Relaxed crystal structures

Ca2ZrO4 (Pbam), relaxed in r2SCAN:
{"group": "Pbam", "cell": {"a": 5.716, "b": 9.854, "c": 3.289}, "sites": [["Ca", "4g", 0.0667, 0.3197, 0], ["Zr", "2b", 0, 0, 0.5], ["O", "4g", 0.2293, 0.0439, 0], ["O", "4h", 0.1389, 0.8055, 0.5]]}

SrCa2O3 (P-3m1), relaxed in r2SCAN:
{"group": "P-3m1", "cell": {"a": 3.474, "c": 8.536}, "sites": [["Sr", "1a", 0, 0, 0], ["Ca", "2d", "1/3", "2/3", 0.3401], ["O", "1b", 0, 0, 0.5], ["O", "2d", "1/3", "2/3", 0.8198]]}

Ca2ZrO4 (Pbam), relaxed in PBE0:
{"group": "Pbam", "cell": {"a": 5.712, "b": 9.876, "c": 3.281}, "sites": [["Ca", "4g", 0.066, 0.3197, 0], ["Zr", "2b", 0, 0, 0.5], ["O", "4g", 0.2283, 0.0436, 0], ["O", "4h", 0.1388, 0.8065, 0.5]]}
